Relaxed crystal structures

Cu3VO5 (P4/nmm), relaxed in r2SCAN+U:
{"group": "P4/nmm", "origin": 2, "cell": {"a": 5.386, "c": 8.18}, "sites": [["Cu", "2c", 0.25, 0.25, 0.2085], ["Cu", "4f", 0.75, 0.25, 0.3303], ["V", "2c", 0.25, 0.25, 0.7741], ["O", "2c", 0.25, 0.25, 0.9733], ["O", "8j", 0.0143, 0.0143, 0.7026]]}

Cu3VO5 (C2/m), relaxed in r2SCAN+U:
{"group": "C2/m", "cell": {"a": 10.111, "b": 5.61, "c": 9.101, "beta": 126.76}, "sites": [["Cu", "4e", 0.25, 0.25, 0], ["Cu", "4i", 0.128, 0, 0.1942], ["Cu", "2b", 0, 0.5, 0], ["Cu", "2d", 0, 0.5, 0.5], ["V", "4i", 0.783, 0, 0.3724], ["O", "4i", 0.8821, 0, 0.0222], ["O", "4i", 0.5697, 0, 0.2342], ["O", "4i", 0.8531, 0, 0.5893], ["O", "8j", 0.8447, 0.2615, 0.3225]]}

Cu3VO5 (P2/m), relaxed in r2SCAN+U:
{"group": "P2/m", "cell": {"a": 6.109, "b": 2.901, "c": 10.702, "beta": 96.84}, "sites": [["V", "1b", 0, 0.5, 0], ["V", "1d", 0.5, 0, 0], ["Cu", "2m", 0.2057, 0, 0.2694], ["Cu", "2n", 0.6973, 0.5, 0.2631], ["Cu", "1c", 0, 0, 0.5], ["Cu", "1h", 0.5, 0.5, 0.5], ["O", "2n", 0.2993, 0.5, 0.9745], ["O", "2m", 0.0526, 0, 0.1123], ["O", "2m", 0.4968, 0, 0.1912], ["O", "2m", 0.8956, 0, 0.3261], ["O", "2m", 0.2988, 0, 0.4447]]}

Cu3VO5 (P2/m), relaxed in r2SCAN+U:
{"group": "P2/m", "cell": {"a": 6.202, "b": 2.921, "c": 41.391, "beta": 91.14}, "sites": [["V", "2n", 0.2618, 0.5, 0.0412], ["V", "2m", 0.7596, 0, 0.0352], ["V", "2n", 0.7407, 0.5, 0.113], ["V", "2m", 0.2388, 0, 0.1179], ["Cu", "2m", 0.8986, 0, 0.1826], ["Cu", "2n", 0.4028, 0.5, 0.1817], ["Cu", "2m", 0.6539, 0, 0.2413], ["Cu", "2n", 0.1546, 0.5, 0.2407], ["Cu", "2m", 0.3982, 0, 0.2989], ["Cu", "2n", 0.8989, 0.5, 0.2988], ["Cu", "2m", 0.141, 0, 0.3565], ["Cu", "2n", 0.6416, 0.5, 0.3562], ["Cu", "2m", 0.8867, 0, 0.4137], ["Cu", "2n", 0.3863, 0.5, 0.4139], ["Cu", "2m", 0.6289, 0, 0.4713], ["Cu", "2n", 0.1287, 0.5, 0.4712], ["O", "2n", 0.5528, 0.5, 0.0366], ["O", "2n", 0.959, 0.5, 0.039], ["O", "2m", 0.2685, 0, 0.0712], ["O", "2m", 0.2463, 0, 0.0084], ["O", "2n", 0.0533, 0.5, 0.1126], ["O", "2n", 0.4483, 0.5, 0.1213], ["O", "2m", 0.7795, 0, 0.1414], ["O", "2m", 0.7404, 0, 0.0822], ["O", "2m", 0.2114, 0, 0.1653], ["O", "2m", 0.5894, 0, 0.1966], ["O", "2m", -0.0397, 0, 0.2281], ["O", "2m", 0.3487, 0, 0.2531], ["O", "2m", 0.703, 0, 0.2872], ["O", "2m", 0.0947, 0, 0.3104], ["O", "2m", 0.4453, 0, 0.345], ["O", "2m", 0.8378, 0, 0.3677], ["O", "2m", 0.1899, 0, 0.4025], ["O", "2m", 0.5827, 0, 0.4252], ["O", "2m", 0.9324, 0, 0.4599], ["O", "2m", 0.3251, 0, 0.4826]]}

Cu3VO5 (P21/m), relaxed in r2SCAN+U:
{"group": "P2_1/m", "cell": {"a": 5.924, "b": 6.714, "c": 6.75, "beta": 111.18}, "sites": [["Cu", "2a", 0, 0, 0], ["Cu", "2e", 0.2148, 0.25, 0.7937], ["Cu", "2e", 0.4046, 0.25, 0.3338], ["V", "2e", -0.1258, 0.25, 0.3442], ["O", "2e", 0.163, 0.25, 0.0621], ["O", "2e", 0.1806, 0.25, 0.501], ["O", "2e", 0.7228, 0.25, 0.5136], ["O", "4f", 0.8121, 0.0371, 0.1817]]}

Cu3VO5 (C2/m), relaxed in r2SCAN+U:
{"group": "C2/m", "cell": {"a": 11.233, "b": 6.71, "c": 6.718, "beta": 118.14}, "sites": [["Cu", "4e", 0.25, 0.25, 0], ["Cu", "4i", 0.8714, 0, 0.3756], ["Cu", "2a", 0, 0, 0], ["Cu", "2b", 0, 0.5, 0], ["V", "4i", 0.6944, 0, 0.5758], ["O", "4i", 0.8486, 0, 0.0651], ["O", "4i", 0.8671, 0, 0.6649], ["O", "4i", 0.6151, 0, 0.2918], ["O", "8j", 0.6521, 0.2121, 0.6772]]}

Cu3VO5 (P-1), relaxed in r2SCAN+U:
{"group": "P-1", "cell": {"a": 5.999, "b": 6.743, "c": 6.69, "alpha": 88.34, "beta": 118.77, "gamma": 112.42}, "sites": [["Cu", "1e", 0.5, 0.5, 0], ["Cu", "1d", 0.5, 0, 0], ["Cu", "2i", 0.7598, 0.8332, 0.3878], ["Cu", "1a", 0, 0, 0], ["Cu", "1c", 0, 0.5, 0], ["V", "2i", 0.3798, 0.7163, 0.5685], ["O", "2i", 0.7053, 0.822, 0.0722], ["O", "2i", 0.738, 0.8382, 0.6726], ["O", "2i", 0.2215, 0.6744, 0.2764], ["O", "2i", 0.2825, 0.8895, 0.6662], ["O", "2i", 0.2994, 0.4722, 0.6654]]}

Cu3VO5 (P2/c), relaxed in r2SCAN+U:
{"group": "P2/c", "cell": {"a": 6.663, "b": 6.629, "c": 10.278, "beta": 102.94}, "sites": [["Cu", "2a", 0, 0, 0], ["Cu", "2d", 0.5, 0, 0], ["Cu", "4g", 0.1969, 0.2711, 0.3717], ["Cu", "4g", 0.2262, 0.2165, 0.7758], ["V", "4g", 0.2719, 0.3933, 0.0716], ["O", "4g", 0.0934, 0.2304, 0.1227], ["O", "4g", 0.1845, 0.4461, 0.905], ["O", "4g", 0.2174, 0.0172, 0.903], ["O", "4g", 0.2947, 0.3855, 0.6519], ["O", "4g", 0.4962, 0.2579, 0.4062]]}

Cu3VO5 (P-1), relaxed in r2SCAN+U:
{"group": "P-1", "cell": {"a": 2.919, "b": 6.024, "c": 10.892, "alpha": 83.64, "beta": 84.71, "gamma": 87.93}, "sites": [["Cu", "2i", -0.0138, 0.1054, 0.1119], ["Cu", "2i", 0.4341, 0.1732, 0.6717], ["Cu", "2i", 0.4544, 0.6002, 0.1141], ["V", "2i", 0.1787, 0.6432, 0.6046], ["O", "2i", 0.1497, 0.8917, 0.6595], ["O", "2i", 0.285, 0.3163, 0.5147], ["O", "2i", 0.3546, 0.5208, 0.2969], ["O", "2i", 0.5124, 0.1022, 0.8433], ["O", "2i", 0.4856, 0.3086, 0.0629]]}
